Relaxed structures: CaCdAsBr

Hydrostatic pressure was applied to CaCdAsBr. The atoms and the lattice relaxed at each pressure.

CaCdAsBr (Pmm2), relaxed in revTPSS (VASP):
{"group": "Pmm2", "cell": {"a": 4.668, "b": 5.0, "c": 6.072}, "sites": [["As", "1c", 0.5, 0, 0.3336], ["Br", "1b", 0, 0.5, 0.8281], ["Ca", "1d", 0.5, 0.5, 0.1009], ["Cd", "1a", 0, 0, 0.5013]]}

CaCdAsBr (Pmm2), at 1 GPa, relaxed in PBE (VASP):
{"group": "Pmm2", "cell": {"a": 4.675, "b": 5.019, "c": 5.875}, "sites": [["As", "1c", 0.5, 0, 0.3296], ["Br", "1b", 0, 0.5, 0.8262], ["Ca", "1d", 0.5, 0.5, 0.101], ["Cd", "1a", 0, 0, 0.507]]}

CaCdAsBr (Pmm2), at 2 GPa, relaxed in PBE (VASP):
{"group": "Pmm2", "cell": {"a": 4.085, "b": 6.075, "c": 4.085}, "sites": [["As", "1c", 0.5, 0, 0.1918], ["Br", "1b", 0, 0.5, 0.6898], ["Ca", "1d", 0.5, 0.5, 0.1898], ["Cd", "1a", 0, 0, 0.6924]]}

CaCdAsBr (Pmm2), at 2 GPa, relaxed in revTPSS (VASP):
{"group": "Pmm2", "cell": {"a": 4.054, "b": 6.025, "c": 4.028}, "sites": [["As", "1c", 0.5, 0, 0.1924], ["Br", "1b", 0, 0.5, 0.6888], ["Ca", "1d", 0.5, 0.5, 0.1889], ["Cd", "1a", 0, 0, 0.6937]]}
